Relaxed structures: R-3m RbLaS2(10-14) on F-43m ZrCoBi(100)

2 cells of RbLaS2(10-14) on 4 of ZrCoBi(100), with [1-210] along [01-1]; the film is strained by +1.5% and −4.0% in the plane and +0.9% along its normal. The learned potential PET-MAD placed the film on the substrate, for up to three pairs of terminations. DFT then relaxed up to 6 Å on each side of the interface, with the rest of the substrate held and the rest of the film rigid, and the same atoms of each slab alone.

The interface (32 Bi, 32 Co, 12 La, 12 Rb, 24 S and 32 Zr atoms), relaxed in r2SCAN+rVV10:
144
Lattice="0 8.7221 0 -8.7221 0 0 0 0 56" pbc="T T F"
Co -4.36 2.189 7.187
Co -8.721 6.55 7.187
Bi 0.001 0.213 8.175
Bi -8.72 4.162 8.177
Bi -4.36 4.574 8.175
Bi -4.359 8.523 8.177
Zr -6.335 2.188 8.527
Zr -2.384 2.189 8.526
Zr -1.974 6.549 8.527
Zr -6.745 6.55 8.526
Co -6.539 0.005 9.932
Co -2.176 0.006 9.932
Co -6.537 4.367 9.932
Co -2.178 4.366 9.932
Zr -4.36 0.011 11.393
Zr -8.721 4.372 11.393
Zr -4.361 4.358 11.39
Zr 0 8.719 11.39
Bi -6.547 2.185 11.497
Bi -2.176 2.185 11.497
Bi -6.537 6.546 11.497
Bi -2.186 6.546 11.497
Co -4.361 2.18 12.987
Co 0 2.18 12.987
Co -4.361 6.542 12.987
Co 0 6.542 12.987
Bi -4.361 0 14.529
Bi 0 0 14.529
Zr -6.542 2.18 14.529
Zr -2.18 2.18 14.529
Bi -4.361 4.361 14.529
Bi 0 4.361 14.529
Zr -6.542 6.542 14.529
Zr -2.18 6.542 14.529
Co -6.542 0 16.071
Co -2.18 0 16.071
Co -6.542 4.361 16.071
Co -2.18 4.361 16.071
Zr -4.361 0 17.613
Zr 0 0 17.613
Bi -6.542 2.18 17.613
Bi -2.18 2.18 17.613
Zr -4.361 4.361 17.613
Zr 0 4.361 17.613
Bi -6.542 6.542 17.613
Bi -2.18 6.542 17.613
Co -4.361 2.18 19.155
Co 0 2.18 19.155
Co -4.361 6.542 19.155
Co 0 6.542 19.155
Bi -4.361 0 20.697
Bi 0 0 20.697
Zr -6.542 2.18 20.697
Zr -2.18 2.18 20.697
Bi -4.361 4.361 20.697
Bi 0 4.361 20.697
Zr -6.542 6.542 20.697
Zr -2.18 6.542 20.697
Co -6.542 0 22.238
Co -2.18 0 22.238
Co -6.542 4.361 22.238
Co -2.18 4.361 22.238
Zr -4.361 0 23.78
Zr 0 0 23.78
Bi -6.542 2.18 23.78
Bi -2.18 2.18 23.78
Zr -4.361 4.361 23.78
Zr 0 4.361 23.78
Bi -6.542 6.542 23.78
Bi -2.18 6.542 23.78
Co -4.361 2.18 25.322
Co 0 2.18 25.322
Co -4.361 6.542 25.322
Co 0 6.542 25.322
Zr -2.168 2.18 26.811
Zr -2.187 6.541 26.806
Bi -4.372 0.007 26.877
Zr -6.555 2.18 26.883
Bi -8.714 4.367 26.885
Bi -4.372 4.353 26.877
Zr -6.537 6.541 26.876
Bi -8.714 8.716 26.885
Co -6.556 0.007 28.43
Co -2.171 0.005 28.375
Co -6.556 4.351 28.429
Co -2.17 4.354 28.375
Bi -2.241 2.179 29.822
Bi -2.112 6.54 29.803
Zr -0.012 0.04 30.05
Bi -6.506 2.179 30.001
Zr -0.012 4.318 30.05
Zr -4.352 4.385 29.997
Bi -6.593 6.54 29.971
Zr -4.352 8.696 29.997
Co -4.235 6.54 31.286
Co -0.152 2.179 31.402
S -4.157 4.576 32.65
S -4.157 8.503 32.65
S -0.211 0.238 32.898
S -0.21 4.118 32.899
La -2.44 2.178 32.981
La -2.02 6.539 32.954
Rb -6.697 6.539 33.309
Rb -6.295 2.177 33.357
S -2.237 2.176 35.917
S -2.173 6.537 35.889
La -0.322 0.025 36.07
La -0.322 4.328 36.069
Rb -4.655 4.411 36.101
Rb -4.654 8.664 36.103
S -7.138 2.176 36.378
S -7.172 6.537 36.385
S -0.304 4.357 39.005
S -0.304 8.718 39.005
La -7.123 2.176 39.233
Rb -2.762 2.176 39.233
La -7.123 6.537 39.233
Rb -2.762 6.537 39.233
S -5.221 4.356 39.46
S -5.221 8.717 39.46
S -7.075 2.176 42.148
S -7.075 6.537 42.148
La -5.172 4.357 42.376
Rb -0.811 4.357 42.376
La -5.172 8.718 42.376
Rb -0.811 8.718 42.376
S -3.27 2.176 42.604
S -3.27 6.537 42.604
S -5.141 4.359 45.293
S -5.141 8.72 45.293
Rb -7.568 2.175 45.5
La -3.265 2.179 45.522
Rb -7.568 6.536 45.5
La -3.265 6.54 45.522
S -1.311 4.357 45.677
S -1.311 8.719 45.677
S -3.125 2.175 48.39
S -3.125 6.537 48.39
La -1.163 4.36 48.464
La -1.163 8.721 48.464
S -8.125 2.176 48.786
Rb -5.615 4.354 48.774
S -8.125 6.537 48.786
Rb -5.615 8.716 48.774

The strained slab of R-3m RbLaS2(10-14) alone (12 La, 12 Rb and 24 S atoms), relaxed in r2SCAN+rVV10:
48
Lattice="0 8.7221 0 -8.7221 0 0 0 0 30.24" pbc="T T F"
Rb -6.679 2.174 7.126
S -4.167 4.354 7.13
Rb -6.68 6.534 7.125
S -4.167 8.715 7.13
La -2.394 2.174 7.445
La -2.393 6.535 7.445
S -0.446 4.354 7.512
S -0.446 8.715 7.512
S -2.241 2.172 10.236
S -2.241 6.534 10.236
Rb -4.711 4.353 10.427
La -0.301 4.353 10.398
Rb -4.712 8.714 10.427
La -0.3 8.714 10.397
S -7.146 2.172 10.625
S -7.146 6.533 10.625
S -0.294 4.352 13.319
S -0.294 8.713 13.319
La -7.113 2.171 13.547
Rb -2.752 2.171 13.547
La -7.113 6.532 13.547
Rb -2.752 6.532 13.547
S -5.211 4.352 13.775
S -5.211 8.713 13.775
S -7.064 2.171 16.463
S -7.064 6.532 16.463
La -5.161 4.352 16.691
Rb -0.801 4.352 16.69
La -5.161 8.713 16.691
Rb -0.801 8.713 16.69
S -3.259 2.171 16.918
S -3.259 6.532 16.918
S -5.13 4.354 19.607
S -5.13 8.716 19.607
Rb -7.558 2.17 19.814
La -3.254 2.174 19.837
Rb -7.558 6.531 19.814
La -3.254 6.535 19.837
S -1.301 4.353 19.991
S -1.301 8.714 19.991
S -3.115 2.171 22.704
S -3.115 6.532 22.704
La -1.152 4.355 22.778
La -1.152 8.716 22.778
S -8.114 2.171 23.101
Rb -5.605 4.35 23.088
S -8.114 6.532 23.101
Rb -5.605 8.711 23.088
